Relaxed surfaces of TbPdGa2 (Cmcm)

Miller indices refer to the conventional cell with roughly a = 4.4 Å, b = 10.1 Å, c = 6.6 Å. A slab's termination, or an adsorbate's site, needn't be the most stable one. Unless it was free, the lattice is the bulk crystal's, which may come from another functional.

A (010) slab (8 Ga, 4 Pd and 4 Tb atoms), relaxed in RPBE:
16
Lattice="4.484 0 0 0 6.7196 0 0 0 23.8695" pbc="T T F"
Tb 0 5.04 7.882
Ga 2.242 0.374 8.097
Ga 2.242 2.986 8.097
Pd 0 1.68 8.82
Pd 2.242 5.04 9.949
Ga 0 3.693 10.614
Ga 0 6.386 10.614
Tb 2.242 1.68 11.078
Tb 2.242 5.04 12.791
Ga 0 0.333 13.255
Ga 0 3.027 13.255
Pd 2.242 1.68 13.921
Pd 0 5.04 15.049
Ga 2.242 3.733 15.773
Ga 2.242 6.346 15.773
Tb 0 1.68 15.987

A (010) slab with N added as an adsorbate (16 Ga, 1 N, 8 Pd and 8 Tb atoms), relaxed in RPBE with the first 16 atoms held:
33
Lattice="4.484 6.7196 0 -4.484 6.7196 0 0 0 23.8695" pbc="T T F"
Tb 0 5.04 6.632
Tb 0 11.759 6.632
Ga -2.242 7.093 6.847
Ga 2.242 7.093 6.847
Ga -2.242 9.706 6.847
Ga 2.242 9.706 6.847
Pd 0 1.68 7.57
Pd 0 8.399 7.57
Pd -2.242 5.04 8.699
Pd 2.242 5.04 8.699
Ga 0 3.693 9.364
Ga 0 6.386 9.364
Ga 0 10.413 9.364
Ga 0 13.106 9.364
Tb -2.242 8.399 9.828
Tb 2.242 8.399 9.828
Tb -2.242 5.044 11.552
Tb 2.242 5.036 11.552
Ga 0.008 0.33 12.023
Ga 0.008 3.03 12.023
Ga -0.007 7.049 12.023
Ga -0.007 9.75 12.023
Pd 2.242 8.399 12.594
Pd -2.242 8.399 12.668
Pd 0.001 5.04 13.888
Pd 0.001 11.759 13.888
Ga -2.241 3.677 14.407
Ga 2.243 6.402 14.407
Ga 2.243 3.755 14.656
Ga -2.241 6.324 14.656
Tb 0.022 1.68 14.817
Tb -0.021 8.399 14.817
N 2.243 8.399 15.177

A (010) slab with N added as an adsorbate (16 Ga, 1 N, 8 Pd and 8 Tb atoms), relaxed in RPBE with the first 16 atoms held:
33
Lattice="4.484 6.7196 0 -4.484 6.7196 0 0 0 23.8695" pbc="T T F"
Tb 0 5.04 6.632
Tb 0 11.759 6.632
Ga -2.242 7.093 6.847
Ga 2.242 7.093 6.847
Ga -2.242 9.706 6.847
Ga 2.242 9.706 6.847
Pd 0 1.68 7.57
Pd 0 8.399 7.57
Pd -2.242 5.04 8.699
Pd 2.242 5.04 8.699
Ga 0 3.693 9.364
Ga 0 6.386 9.364
Ga 0 10.413 9.364
Ga 0 13.106 9.364
Tb -2.242 8.399 9.828
Tb 2.242 8.399 9.828
Tb -2.243 5.032 11.473
Tb 2.243 5.023 11.548
Ga -0.029 3.024 12.048
Ga 0.03 9.742 12.048
Ga -0.011 0.335 12.05
Ga 0.012 7.055 12.051
Pd -2.242 8.419 12.618
Pd 2.243 8.358 12.698
Pd -0.005 5.036 13.81
Pd -0.003 11.754 13.809
Ga -2.246 6.218 14.345
Ga -2.249 3.605 14.432
Ga 2.241 3.994 14.529
Ga 2.231 6.533 14.565
Tb 0.265 1.73 14.938
Tb -0.273 8.451 14.941
N -2.247 9.134 15.602
